Relaxed point defects in CoPSe (Pbca)

Each is one defect in a periodic cell, named by the atoms that it adds and removes. Nearby atoms may have rearranged, and its site needn't be the most stable one. Unless it was free, the lattice is the bulk crystal's, which may come from another functional.

One Co vacancy (Co31P32Se32, charge +1, atomic moments summing to 1.5 μB), loosely relaxed in r2SCAN:
95
Lattice="0 11.319 0 11.1524 5.6595 0 0 5.6595 -11.1916" pbc="T T T"
P 2.214 7.522 -10.526
P 0.672 10.285 -10.455
P 6.275 10.304 -10.463
P 2.093 13.092 -10.465
P 0.774 15.684 -10.518
P 6.284 15.957 -10.468
P 7.654 18.788 -10.46
P 7.666 13.113 -10.446
Co 0.072 12.34 -9.853
Co 5.645 12.337 -9.851
Co 2.712 15.148 -9.85
Co 8.29 15.173 -9.852
Co 5.644 17.99 -9.855
Co 2.713 9.514 -9.849
Co 8.269 9.516 -9.842
Se 4.912 8.894 -9.207
Se 3.459 11.715 -9.203
Se 9.058 11.733 -9.244
Se 4.92 14.548 -9.216
Se 10.472 14.553 -9.228
Se 3.443 17.37 -9.206
Se 9.021 17.381 -9.22
Se 10.459 20.217 -9.181
Se 2.117 8.874 -7.567
Se 7.7 8.888 -7.564
Se 0.662 11.708 -7.571
Se 6.245 11.716 -7.576
Se 2.134 14.533 -7.554
Se 7.708 14.544 -7.571
Se 6.239 17.372 -7.573
Se 0.677 5.995 -7.528
Co 8.441 12.327 -6.957
Co 2.862 6.661 -6.932
Co 5.497 9.501 -6.936
Co 11.083 9.489 -6.908
Co 2.862 12.323 -6.935
Co 5.502 15.156 -6.939
Co 11.073 15.156 -6.943
Co 8.44 17.983 -6.94
P 4.87 7.468 -6.324
P 3.49 10.286 -6.323
P 9.072 10.299 -6.326
P 4.875 13.119 -6.327
P 10.462 13.098 -6.349
P 3.501 15.952 -6.319
P 9.072 15.95 -6.323
P 10.444 18.772 -6.317
P 0.707 3.853 -4.854
P 2.073 6.685 -4.872
P 7.653 6.688 -4.872
P 0.709 9.512 -4.87
P 6.281 9.519 -4.873
P 2.077 12.344 -4.867
P 7.659 12.353 -4.881
P 6.287 15.177 -4.874
Co 2.71 4.65 -4.251
Co 0.072 7.491 -4.259
Co 5.65 7.487 -4.256
Co 8.286 10.319 -4.259
Co 5.657 13.145 -4.263
Co 2.709 10.308 -4.248
Co 0.074 13.143 -4.246
Co 8.29 15.975 -4.244
Se 4.914 5.271 -3.626
Se 3.447 8.091 -3.625
Se 9.012 8.105 -3.635
Se 4.913 10.931 -3.628
Se 10.484 10.936 -3.623
Se 3.458 13.759 -3.639
Se 9.025 13.756 -3.629
Se 10.49 16.59 -3.605
Se 0.657 2.446 -1.982
Se 2.118 5.27 -1.979
Se 7.696 5.271 -1.978
Se 0.669 8.097 -1.969
Se 6.229 8.1 -1.983
Se 2.138 10.926 -1.975
Se 7.698 10.935 -1.98
Se 6.249 13.761 -1.985
Co 8.421 7.487 -1.364
Co 2.887 13.14 -1.371
Co 5.498 4.654 -1.342
Co 2.865 7.48 -1.341
Co 5.503 10.313 -1.343
Co 11.068 10.319 -1.34
Co 8.441 13.146 -1.336
Co 11.096 15.986 -1.266
P 10.365 6.719 -0.831
P 3.491 3.865 -0.732
P 4.874 6.691 -0.726
P 3.511 9.51 -0.736
P 9.054 9.527 -0.728
P 4.888 12.356 -0.74
P 10.44 12.353 -0.716
P 9.045 15.182 -0.709

One Co vacancy (Co31P32Se32, charge +3), loosely relaxed in r2SCAN:
95
Lattice="0 11.319 0 11.1524 5.6595 0 0 5.6595 -11.1916" pbc="T T T"
P 2.355 7.587 -10.527
P 0.673 10.303 -10.459
P 6.276 10.306 -10.453
P 2.089 13.091 -10.469
P 0.769 15.613 -10.517
P 6.287 15.953 -10.466
P 7.652 18.775 -10.456
P 7.653 13.11 -10.434
Co 0.069 12.345 -9.851
Co 2.709 15.155 -9.85
Co 8.302 15.165 -9.86
Co 5.639 17.987 -9.851
Co 2.724 9.533 -9.835
Co 8.266 9.51 -9.834
Co 5.643 12.341 -9.847
Se 10.486 14.528 -9.261
Se 4.922 8.905 -9.191
Se 3.46 11.728 -9.194
Se 9.055 11.733 -9.236
Se 4.919 14.552 -9.211
Se 3.441 17.37 -9.184
Se 9.023 17.372 -9.214
Se 10.444 20.214 -9.156
Se 2.122 8.878 -7.559
Se 7.697 8.885 -7.557
Se 0.664 11.706 -7.568
Se 6.244 11.714 -7.568
Se 7.71 14.539 -7.573
Se 6.239 17.37 -7.566
Se 0.668 5.992 -7.528
Se 2.134 14.53 -7.55
Co 8.439 12.326 -6.959
Co 2.858 6.658 -6.944
Co 5.497 9.504 -6.931
Co 11.084 9.49 -6.911
Co 2.865 12.324 -6.933
Co 5.502 15.158 -6.939
Co 11.076 15.151 -6.946
Co 8.441 17.982 -6.933
P 10.451 13.1 -6.354
P 4.87 7.471 -6.32
P 3.495 10.29 -6.317
P 9.067 10.3 -6.323
P 4.876 13.121 -6.323
P 3.501 15.948 -6.317
P 9.069 15.946 -6.325
P 10.445 18.77 -6.319
P 0.711 3.858 -4.852
P 2.075 6.687 -4.873
P 7.645 6.689 -4.866
P 0.722 9.503 -4.874
P 6.279 9.523 -4.869
P 2.077 12.344 -4.867
P 7.654 12.355 -4.882
P 6.284 15.178 -4.873
Co 0.072 7.493 -4.263
Co 5.648 7.489 -4.251
Co 8.283 10.322 -4.255
Co 5.653 13.149 -4.256
Co 2.711 4.654 -4.247
Co 2.707 10.308 -4.245
Co 0.075 13.141 -4.245
Co 8.287 15.975 -4.241
Se 4.914 5.275 -3.623
Se 3.448 8.094 -3.624
Se 9.004 8.115 -3.639
Se 4.91 10.934 -3.625
Se 10.483 10.94 -3.628
Se 3.458 13.764 -3.637
Se 9.021 13.756 -3.628
Se 10.477 16.587 -3.621
Se 0.655 2.461 -1.968
Se 2.115 5.279 -1.986
Se 7.689 5.263 -1.978
Se 0.667 8.093 -1.974
Se 6.229 8.103 -1.978
Se 2.139 10.92 -1.974
Se 7.693 10.934 -1.983
Se 6.248 13.767 -1.985
Co 8.425 7.48 -1.363
Co 2.876 13.139 -1.376
Co 5.499 4.659 -1.336
Co 2.862 7.486 -1.341
Co 5.504 10.313 -1.34
Co 11.069 10.319 -1.344
Co 8.435 13.139 -1.331
Co 11.096 15.973 -1.256
P 10.319 6.656 -0.999
P 3.493 3.888 -0.741
P 4.87 6.697 -0.723
P 3.516 9.514 -0.734
P 9.054 9.542 -0.733
P 4.896 12.358 -0.745
P 10.436 12.351 -0.717
P 9.031 15.167 -0.703

One Co vacancy (Co31P32Se32, charge -3), relaxed in r2SCAN:
95
Lattice="0 11.319 0 11.1524 5.6595 0 0 5.6595 -11.1916" pbc="T T T"
P 2.088 7.484 -10.528
P 6.284 10.308 -10.466
P 2.08 13.114 -10.469
P 7.694 13.107 -10.456
P 6.282 15.95 -10.465
P 7.667 18.799 -10.462
P 0.677 10.262 -10.446
P 0.765 15.94 -10.44
Co 2.728 9.504 -9.861
Co 8.273 9.518 -9.853
Co 0.077 12.317 -9.852
Co 5.654 12.338 -9.85
Co 2.722 15.108 -9.863
Co 8.286 15.176 -9.85
Co 5.662 17.992 -9.857
Se 4.911 8.888 -9.224
Se 3.453 11.714 -9.218
Se 9.055 11.714 -9.213
Se 4.923 14.543 -9.21
Se 10.469 14.551 -9.189
Se 3.447 17.38 -9.238
Se 9.026 17.377 -9.226
Se 10.497 20.204 -9.234
Se 2.114 8.878 -7.585
Se 7.705 8.888 -7.572
Se 0.664 11.713 -7.579
Se 6.244 11.718 -7.581
Se 2.123 14.54 -7.575
Se 7.708 14.549 -7.575
Se 6.239 17.374 -7.583
Se 0.664 6.018 -7.547
Co 2.86 6.667 -6.927
Co 5.499 9.497 -6.942
Co 11.08 9.501 -6.907
Co 2.859 12.331 -6.942
Co 8.427 12.328 -6.942
Co 5.506 15.159 -6.937
Co 11.07 15.169 -6.936
Co 8.439 17.985 -6.944
P 4.862 7.465 -6.33
P 3.484 10.286 -6.33
P 9.075 10.299 -6.33
P 4.866 13.125 -6.329
P 10.463 13.102 -6.337
P 3.494 15.957 -6.332
P 9.076 15.954 -6.322
P 10.444 18.784 -6.33
P 0.709 3.851 -4.865
P 2.066 6.684 -4.878
P 7.655 6.688 -4.878
P 0.696 9.519 -4.867
P 6.28 9.517 -4.876
P 2.078 12.347 -4.875
P 7.659 12.353 -4.87
P 6.287 15.178 -4.874
Co 2.709 4.65 -4.26
Co 0.07 7.487 -4.251
Co 5.646 7.486 -4.264
Co 2.708 10.31 -4.252
Co 8.286 10.313 -4.257
Co 0.078 13.147 -4.267
Co 5.655 13.145 -4.264
Co 8.289 15.975 -4.253
Se 4.91 5.268 -3.62
Se 3.442 8.088 -3.623
Se 9.022 8.093 -3.631
Se 4.908 10.927 -3.623
Se 10.484 10.928 -3.618
Se 3.453 13.753 -3.64
Se 9.029 13.757 -3.618
Se 10.491 16.594 -3.596
Se 0.65 2.416 -1.993
Se 2.121 5.256 -1.974
Se 7.707 5.271 -1.973
Se 0.669 8.091 -1.971
Se 6.228 8.094 -1.985
Se 2.127 10.93 -1.965
Se 7.705 10.925 -1.967
Se 6.251 13.753 -1.98
Co 8.43 7.477 -1.381
Co 2.906 13.139 -1.364
Co 5.5 4.653 -1.342
Co 2.865 7.463 -1.344
Co 5.494 10.306 -1.343
Co 11.069 10.301 -1.34
Co 8.451 13.149 -1.338
Co 11.073 15.984 -1.312
P 3.491 3.843 -0.724
P 4.874 6.686 -0.724
P 10.422 6.73 -0.672
P 3.483 9.499 -0.727
P 9.066 9.49 -0.725
P 4.879 12.346 -0.728
P 10.456 12.34 -0.721
P 9.078 15.189 -0.71

One Co vacancy (Co31P32Se32, charge +2, atomic moments summing to 0.8 μB), loosely relaxed in r2SCAN:
95
Lattice="0 11.319 0 11.1524 5.6595 0 0 5.6595 -11.1916" pbc="T T T"
P 2.244 7.547 -10.527
P 0.669 10.294 -10.452
P 6.271 10.304 -10.458
P 2.094 13.092 -10.467
P 0.773 15.624 -10.517
P 6.281 15.96 -10.47
P 7.653 18.785 -10.46
P 7.651 13.11 -10.434
Co 0.07 12.348 -9.853
Co 8.291 15.172 -9.86
Co 5.643 17.991 -9.855
Co 2.715 9.529 -9.846
Co 8.265 9.515 -9.84
Co 5.641 12.341 -9.849
Co 2.712 15.156 -9.85
Se 9.055 11.722 -9.254
Se 4.911 8.9 -9.204
Se 3.46 11.721 -9.198
Se 4.917 14.551 -9.215
Se 10.476 14.55 -9.234
Se 3.442 17.379 -9.204
Se 9.021 17.378 -9.218
Se 10.448 20.219 -9.155
Se 2.116 8.877 -7.568
Se 7.699 8.888 -7.561
Se 0.664 11.708 -7.567
Se 6.246 11.713 -7.574
Se 7.71 14.541 -7.573
Se 6.24 17.372 -7.572
Se 0.671 5.995 -7.533
Se 2.136 14.533 -7.55
Co 8.444 12.326 -6.961
Co 2.858 6.66 -6.938
Co 5.498 9.5 -6.935
Co 11.084 9.49 -6.905
Co 2.863 12.323 -6.934
Co 5.503 15.158 -6.941
Co 11.073 15.158 -6.94
Co 8.442 17.984 -6.933
P 10.458 13.101 -6.354
P 4.869 7.467 -6.323
P 3.493 10.286 -6.323
P 9.069 10.3 -6.324
P 4.876 13.121 -6.329
P 9.07 15.95 -6.323
P 3.503 15.953 -6.319
P 10.446 18.77 -6.316
P 2.077 6.688 -4.873
P 7.65 6.69 -4.865
P 0.718 9.509 -4.872
P 6.279 9.521 -4.872
P 2.081 12.346 -4.867
P 7.658 12.353 -4.886
P 6.287 15.178 -4.875
P 0.712 3.857 -4.847
Co 0.075 7.495 -4.261
Co 5.652 7.487 -4.254
Co 8.284 10.321 -4.257
Co 5.658 13.146 -4.263
Co 2.713 4.654 -4.25
Co 2.71 10.308 -4.248
Co 0.075 13.14 -4.241
Co 8.29 15.976 -4.241
Se 4.915 5.273 -3.626
Se 3.451 8.092 -3.623
Se 9.01 8.111 -3.632
Se 4.912 10.934 -3.627
Se 10.483 10.94 -3.625
Se 3.461 13.763 -3.641
Se 9.025 13.757 -3.632
Se 10.484 16.586 -3.61
Se 0.66 2.453 -1.964
Se 2.119 5.273 -1.98
Se 7.694 5.264 -1.975
Se 0.67 8.094 -1.973
Se 6.233 8.101 -1.979
Se 2.141 10.924 -1.976
Se 7.695 10.935 -1.984
Se 6.249 13.762 -1.988
Co 8.431 7.481 -1.35
Co 2.886 13.141 -1.374
Co 5.499 4.655 -1.339
Co 2.866 7.483 -1.341
Co 5.503 10.314 -1.344
Co 11.068 10.319 -1.339
Co 8.439 13.139 -1.34
Co 11.097 15.977 -1.254
P 10.339 6.671 -0.919
P 3.492 3.873 -0.731
P 4.872 6.692 -0.725
P 3.514 9.513 -0.736
P 9.055 9.544 -0.727
P 4.891 12.357 -0.741
P 10.438 12.353 -0.717
P 9.035 15.164 -0.706

One P vacancy (Co32P31Se32, charge +1), loosely relaxed in r2SCAN:
95
Lattice="0 11.319 0 11.1524 5.6595 0 0 5.6595 -11.1916" pbc="T T T"
P 6.28 10.291 -10.468
P 2.089 13.125 -10.462
P 7.666 13.119 -10.471
P 0.703 15.949 -10.476
P 6.282 15.95 -10.463
P 7.662 18.783 -10.469
P 2.085 7.476 -10.447
P 0.71 10.299 -10.448
Co 8.289 9.498 -9.862
Co 0.078 6.666 -9.844
Co 2.708 9.51 -9.83
Co 0.075 12.327 -9.848
Co 5.654 12.33 -9.85
Co 2.705 15.165 -9.849
Co 8.293 15.153 -9.839
Co 5.655 17.991 -9.848
Se 4.906 8.888 -9.209
Se 3.451 11.716 -9.214
Se 9.026 11.707 -9.228
Se 4.908 14.547 -9.218
Se 10.488 14.531 -9.19
Se 3.451 17.376 -9.212
Se 9.025 17.373 -9.219
Se 10.486 20.2 -9.22
Se 0.661 6.043 -7.576
Se 7.695 8.882 -7.583
Se 6.233 11.706 -7.576
Se 2.125 14.542 -7.572
Se 7.682 14.535 -7.579
Se 6.235 17.37 -7.573
Se 2.108 8.889 -7.484
Se 0.651 11.698 -7.549
Co 2.855 6.664 -6.934
Co 5.497 9.498 -6.935
Co 11.075 9.493 -6.948
Co 2.866 12.33 -6.935
Co 8.43 12.319 -6.949
Co 11.026 15.149 -6.924
Co 5.494 15.157 -6.939
Co 8.429 17.989 -6.947
P 4.865 7.458 -6.323
P 3.5 10.307 -6.293
P 9.062 10.281 -6.339
P 4.869 13.127 -6.328
P 10.413 13.09 -6.322
P 3.493 15.952 -6.323
P 9.032 15.952 -6.336
P 10.435 18.779 -6.326
P 0.715 3.861 -4.883
P 2.058 6.706 -4.869
P 7.66 6.674 -4.871
P 6.287 9.498 -4.878
P 7.643 12.341 -4.878
P 2.121 12.388 -4.861
P 6.282 15.182 -4.864
Co 0 7.425 -4.277
Co 5.649 7.479 -4.256
Co 8.286 10.306 -4.261
Co 0.087 13.13 -4.277
Co 5.646 13.143 -4.259
Co 8.297 15.96 -4.272
Co 2.71 4.667 -4.25
Co 2.787 10.377 -4.185
Se 10.681 16.427 -3.848
Se 10.481 10.929 -3.653
Se 4.911 5.274 -3.618
Se 3.432 8.108 -3.614
Se 9.042 8.066 -3.625
Se 4.934 10.94 -3.614
Se 8.999 13.732 -3.617
Se 3.46 13.782 -3.61
Se 0.67 2.429 -1.982
Se 2.128 5.274 -1.961
Se 7.728 5.264 -1.997
Se 0.675 8.101 -1.985
Se 6.247 8.09 -1.977
Se 7.705 10.922 -1.966
Se 6.244 13.753 -1.973
Se 2.145 10.946 -1.948
Co 11.099 15.95 -1.363
Co 5.505 4.651 -1.34
Co 2.868 7.48 -1.338
Co 8.448 7.47 -1.349
Co 5.501 10.307 -1.338
Co 11.079 10.311 -1.329
Co 8.444 13.13 -1.342
Co 2.87 13.151 -1.326
P 10.455 6.671 -0.756
P 3.493 3.861 -0.714
P 4.879 6.688 -0.727
P 3.494 9.512 -0.717
P 9.07 9.502 -0.725
P 4.877 12.353 -0.72
P 10.455 12.351 -0.728
P 9.083 15.173 -0.745

One P vacancy (Co32P31Se32, charge -1, atomic moments summing to 1.9 μB), relaxed in r2SCAN:
95
Lattice="0 11.319 0 11.1524 5.6595 0 0 5.6595 -11.1916" pbc="T T T"
P 2.082 7.47 -10.459
P 0.7 10.287 -10.458
P 6.278 10.292 -10.467
P 2.089 13.124 -10.469
P 7.664 13.121 -10.473
P 0.702 15.939 -10.488
P 6.279 15.948 -10.458
P 7.666 18.782 -10.468
Co 0.077 6.654 -9.867
Co 8.288 9.498 -9.861
Co 0.076 12.325 -9.854
Co 5.653 12.331 -9.851
Co 2.709 15.159 -9.852
Co 8.286 15.154 -9.85
Co 2.705 9.504 -9.841
Co 5.656 17.991 -9.847
Se 4.904 8.891 -9.207
Se 3.448 11.713 -9.215
Se 9.027 11.707 -9.229
Se 4.907 14.546 -9.21
Se 10.48 14.522 -9.222
Se 3.45 17.374 -9.218
Se 9.028 17.369 -9.218
Se 10.488 20.202 -9.219
Se 0.661 6.051 -7.582
Se 7.694 8.889 -7.577
Se 6.232 11.711 -7.569
Se 2.124 14.546 -7.573
Se 7.691 14.544 -7.572
Se 6.234 17.373 -7.568
Se 2.106 8.894 -7.514
Se 0.658 11.704 -7.547
Co 2.861 6.667 -6.942
Co 5.492 9.502 -6.928
Co 11.075 9.496 -6.946
Co 2.866 12.335 -6.936
Co 8.436 12.321 -6.947
Co 11.032 15.144 -6.946
Co 5.494 15.157 -6.934
Co 8.431 17.991 -6.941
P 4.862 7.47 -6.318
P 3.473 10.304 -6.274
P 9.069 10.287 -6.332
P 4.867 13.126 -6.314
P 10.427 13.111 -6.316
P 3.491 15.955 -6.322
P 9.053 15.956 -6.317
P 10.439 18.786 -6.319
P 0.711 3.849 -4.879
P 2.06 6.696 -4.877
P 7.659 6.678 -4.866
P 6.289 9.515 -4.863
P 2.084 12.348 -4.861
P 7.656 12.339 -4.872
P 6.282 15.183 -4.862
Co 2.708 4.659 -4.255
Co 0.017 7.413 -4.274
Co 5.648 7.484 -4.254
Co 8.297 10.299 -4.26
Co 0.074 13.14 -4.263
Co 8.287 15.97 -4.26
Co 2.786 10.369 -4.179
Co 5.667 13.147 -4.249
Se 10.631 16.463 -3.789
Se 4.907 5.275 -3.619
Se 3.421 8.106 -3.628
Se 9.038 8.071 -3.62
Se 4.968 10.945 -3.594
Se 10.488 10.912 -3.635
Se 9.014 13.741 -3.622
Se 3.455 13.761 -3.625
Se 0.672 2.425 -1.986
Se 2.129 5.269 -1.971
Se 7.718 5.266 -1.993
Se 0.674 8.103 -2.002
Se 6.244 8.092 -1.979
Se 2.138 10.939 -1.962
Se 7.715 10.917 -1.969
Se 6.248 13.757 -1.973
Co 11.087 15.96 -1.364
Co 5.504 4.653 -1.339
Co 2.868 7.48 -1.341
Co 8.446 7.472 -1.348
Co 5.52 10.31 -1.332
Co 11.084 10.307 -1.338
Co 2.871 13.143 -1.33
Co 8.447 13.134 -1.342
P 10.453 6.669 -0.756
P 3.491 3.855 -0.72
P 4.876 6.689 -0.728
P 3.498 9.516 -0.725
P 9.076 9.504 -0.726
P 4.881 12.348 -0.723
P 10.461 12.349 -0.736
P 9.082 15.174 -0.745

One P vacancy (Co32P31Se32, charge -3, atomic moments summing to 1.9 μB), loosely relaxed in r2SCAN:
95
Lattice="0 11.319 0 11.1524 5.6595 0 0 5.6595 -11.1916" pbc="T T T"
P 2.082 7.469 -10.463
P 0.696 10.282 -10.47
P 6.279 10.29 -10.469
P 2.086 13.125 -10.47
P 7.666 13.122 -10.472
P 0.702 15.936 -10.483
P 6.28 15.95 -10.457
P 7.668 18.781 -10.468
Co 0.079 6.659 -9.875
Co 8.289 9.499 -9.859
Co 0.079 12.326 -9.859
Co 5.653 12.327 -9.854
Co 2.711 15.158 -9.852
Co 8.286 15.154 -9.864
Co 2.706 9.502 -9.847
Co 5.655 17.99 -9.847
Se 4.904 8.892 -9.203
Se 3.448 11.712 -9.214
Se 9.034 11.71 -9.223
Se 4.907 14.542 -9.208
Se 10.479 14.53 -9.236
Se 3.45 17.375 -9.22
Se 9.031 17.367 -9.219
Se 10.488 20.202 -9.212
Se 0.661 6.063 -7.576
Se 7.701 8.894 -7.57
Se 0.659 11.706 -7.557
Se 6.238 11.716 -7.568
Se 2.124 14.546 -7.572
Se 7.7 14.551 -7.568
Se 6.239 17.373 -7.567
Se 2.109 8.891 -7.521
Co 11.036 15.167 -6.983
Co 2.868 6.67 -6.936
Co 5.494 9.504 -6.925
Co 11.074 9.498 -6.939
Co 2.863 12.333 -6.939
Co 8.445 12.331 -6.938
Co 5.492 15.157 -6.932
Co 8.435 17.993 -6.936
P 4.863 7.473 -6.316
P 3.468 10.297 -6.279
P 9.077 10.3 -6.32
P 4.868 13.126 -6.313
P 10.456 13.161 -6.296
P 3.488 15.957 -6.321
P 9.078 15.957 -6.305
P 10.44 18.787 -6.318
P 0.699 3.847 -4.866
P 2.045 6.704 -4.879
P 7.659 6.673 -4.864
P 6.287 9.516 -4.859
P 2.073 12.325 -4.863
P 7.67 12.34 -4.863
P 6.287 15.175 -4.866
Co 2.703 4.658 -4.262
Co 0.039 7.401 -4.255
Co 5.648 7.484 -4.254
Co 8.294 10.289 -4.255
Co 0.072 13.135 -4.262
Co 5.666 13.142 -4.251
Co 8.277 15.973 -4.254
Co 2.791 10.361 -4.183
Se 10.608 16.478 -3.75
Se 4.902 5.272 -3.623
Se 3.418 8.109 -3.635
Se 9.034 8.067 -3.623
Se 4.963 10.942 -3.587
Se 10.479 10.9 -3.61
Se 3.451 13.754 -3.63
Se 9.032 13.752 -3.628
Se 0.665 2.418 -1.991
Se 2.123 5.264 -1.982
Se 7.711 5.265 -1.992
Se 0.676 8.098 -2.019
Se 6.242 8.091 -1.983
Se 2.129 10.932 -1.969
Se 7.714 10.918 -1.975
Se 6.249 13.754 -1.978
Co 11.077 15.96 -1.356
Co 5.502 4.652 -1.343
Co 2.867 7.48 -1.343
Co 8.444 7.469 -1.347
Co 5.517 10.308 -1.331
Co 11.08 10.291 -1.345
Co 2.869 13.138 -1.335
Co 8.446 13.139 -1.343
P 10.449 6.665 -0.753
P 3.487 3.854 -0.726
P 4.874 6.686 -0.731
P 3.494 9.515 -0.726
P 9.075 9.502 -0.732
P 4.879 12.347 -0.723
P 10.464 12.346 -0.743
P 9.08 15.174 -0.743

One P vacancy (Co32P31Se32, charge -2, atomic moments summing to 1 μB), relaxed in r2SCAN:
95
Lattice="0 11.319 0 11.1524 5.6595 0 0 5.6595 -11.1916" pbc="T T T"
P 2.081 7.469 -10.463
P 0.695 10.282 -10.467
P 6.278 10.292 -10.468
P 2.088 13.124 -10.471
P 7.663 13.122 -10.474
P 0.701 15.942 -10.482
P 6.278 15.952 -10.459
P 7.668 18.784 -10.468
Co 0.076 6.66 -9.872
Co 8.288 9.502 -9.858
Co 0.078 12.326 -9.859
Co 5.651 12.329 -9.851
Co 2.709 15.157 -9.854
Co 8.281 15.155 -9.863
Co 2.705 9.502 -9.843
Co 5.655 17.992 -9.849
Se 4.905 8.893 -9.205
Se 3.446 11.712 -9.215
Se 9.03 11.713 -9.224
Se 4.907 14.547 -9.21
Se 10.476 14.529 -9.242
Se 3.449 17.376 -9.221
Se 9.029 17.367 -9.22
Se 10.487 20.203 -9.218
Se 0.658 6.064 -7.574
Se 7.699 8.894 -7.57
Se 0.659 11.709 -7.556
Se 6.239 11.713 -7.568
Se 2.123 14.547 -7.571
Se 7.696 14.549 -7.572
Se 6.237 17.373 -7.568
Se 2.106 8.889 -7.517
Co 11.031 15.165 -6.978
Co 2.869 6.667 -6.941
Co 5.493 9.503 -6.926
Co 11.075 9.499 -6.944
Co 2.866 12.334 -6.936
Co 8.444 12.331 -6.939
Co 5.492 15.156 -6.934
Co 8.434 17.99 -6.941
P 4.865 7.47 -6.318
P 3.47 10.299 -6.278
P 9.075 10.298 -6.322
P 4.871 13.124 -6.315
P 10.449 13.153 -6.301
P 3.489 15.956 -6.32
P 9.065 15.955 -6.31
P 10.439 18.788 -6.319
P 0.695 3.848 -4.865
P 2.054 6.701 -4.883
P 7.661 6.674 -4.865
P 6.288 9.513 -4.861
P 2.079 12.34 -4.862
P 7.669 12.337 -4.863
P 6.286 15.177 -4.866
Co 2.702 4.658 -4.257
Co 0.039 7.417 -4.254
Co 5.649 7.481 -4.254
Co 8.293 10.288 -4.255
Co 0.073 13.133 -4.263
Co 5.668 13.144 -4.251
Co 8.282 15.969 -4.256
Co 2.782 10.363 -4.182
Se 10.615 16.476 -3.759
Se 4.905 5.27 -3.622
Se 3.427 8.104 -3.631
Se 9.036 8.066 -3.622
Se 4.966 10.942 -3.593
Se 10.481 10.896 -3.607
Se 3.453 13.756 -3.629
Se 9.026 13.752 -3.626
Se 0.668 2.417 -1.991
Se 2.122 5.264 -1.977
Se 7.714 5.263 -1.992
Se 0.674 8.098 -2.003
Se 6.245 8.092 -1.982
Se 2.133 10.934 -1.962
Se 7.714 10.916 -1.974
Se 6.25 13.756 -1.976
Co 11.08 15.96 -1.358
Co 5.501 4.651 -1.341
Co 2.869 7.477 -1.343
Co 8.444 7.469 -1.349
Co 5.518 10.31 -1.332
Co 11.081 10.289 -1.341
Co 2.87 13.14 -1.334
Co 8.449 13.134 -1.342
P 10.45 6.666 -0.754
P 3.487 3.854 -0.724
P 4.877 6.687 -0.729
P 3.496 9.513 -0.726
P 9.073 9.501 -0.731
P 4.88 12.349 -0.724
P 10.463 12.339 -0.741
P 9.079 15.173 -0.741

One Se vacancy (Co32P32Se31, charge +2), loosely relaxed in r2SCAN:
95
Lattice="0 11.319 0 11.1524 5.6595 0 0 5.6595 -11.1916" pbc="T T T"
P 2.085 7.486 -10.502
P 0.707 10.304 -10.482
P 6.281 10.287 -10.465
P 2.089 13.132 -10.463
P 7.669 13.116 -10.459
P 6.268 15.953 -10.469
P 7.653 18.787 -10.467
P 0.708 15.972 -10.425
Co 0.058 6.72 -9.96
Co 2.707 9.508 -9.865
Co 0.077 12.332 -9.856
Co 5.667 12.326 -9.85
Co 2.709 15.17 -9.85
Co 8.285 15.159 -9.861
Co 5.641 17.993 -9.852
Co 8.286 9.493 -9.842
Se 10.476 14.536 -9.282
Se 4.903 8.887 -9.22
Se 3.457 11.715 -9.223
Se 9.078 11.699 -9.223
Se 4.907 14.544 -9.218
Se 3.406 17.378 -9.219
Se 9.022 17.369 -9.23
Se 10.482 20.195 -9.201
Se 2.108 8.836 -7.595
Se 7.691 8.881 -7.574
Se 0.666 11.703 -7.589
Se 6.26 11.701 -7.57
Se 7.705 14.533 -7.593
Se 2.107 14.639 -7.576
Se 6.238 17.361 -7.576
Co 2.973 6.681 -6.921
Co 11.038 9.392 -6.903
Co 5.491 9.486 -6.937
Co 2.864 12.32 -6.948
Co 8.526 12.315 -6.939
Co 5.511 15.14 -6.941
Co 11.067 15.104 -6.944
Co 8.44 17.979 -6.945
P 4.906 7.461 -6.285
P 9.084 10.236 -6.304
P 3.476 10.276 -6.331
P 4.877 13.107 -6.33
P 3.542 15.95 -6.308
P 9.047 15.939 -6.327
P 10.421 18.727 -6.322
P 10.326 13.247 -6.202
P 0.711 3.883 -4.874
P 2.119 6.688 -4.881
P 7.656 6.68 -4.863
P 0.723 9.515 -4.87
P 6.276 9.512 -4.863
P 7.659 12.328 -4.87
P 2.086 12.352 -4.881
P 6.284 15.166 -4.869
Co 2.724 4.653 -4.258
Co 0.078 7.473 -4.282
Co 2.711 10.307 -4.263
Co 8.284 10.304 -4.255
Co 0.068 13.142 -4.284
Co 5.658 13.132 -4.265
Co 8.288 15.962 -4.253
Co 5.655 7.472 -4.243
Se 4.92 5.261 -3.612
Se 3.451 8.093 -3.607
Se 9.021 8.089 -3.622
Se 4.907 10.924 -3.624
Se 10.486 10.925 -3.618
Se 9.016 13.749 -3.61
Se 3.456 13.751 -3.633
Se 10.489 16.58 -3.632
Se 0.671 2.447 -2
Se 2.128 5.274 -1.975
Se 7.702 5.259 -1.971
Se 0.669 8.1 -1.968
Se 6.244 8.092 -1.967
Se 2.126 10.929 -1.975
Se 7.695 10.925 -1.975
Se 6.245 13.75 -1.981
Co 11.076 10.315 -1.354
Co 2.871 13.146 -1.361
Co 5.502 4.647 -1.341
Co 2.868 7.482 -1.34
Co 8.449 7.474 -1.346
Co 5.495 10.308 -1.345
Co 8.443 13.133 -1.339
Co 11.074 15.975 -1.327
P 10.433 6.687 -0.784
P 3.494 3.857 -0.736
P 4.878 6.687 -0.722
P 3.489 9.517 -0.726
P 9.063 9.52 -0.739
P 4.876 12.346 -0.733
P 10.452 12.347 -0.726
P 9.063 15.166 -0.72
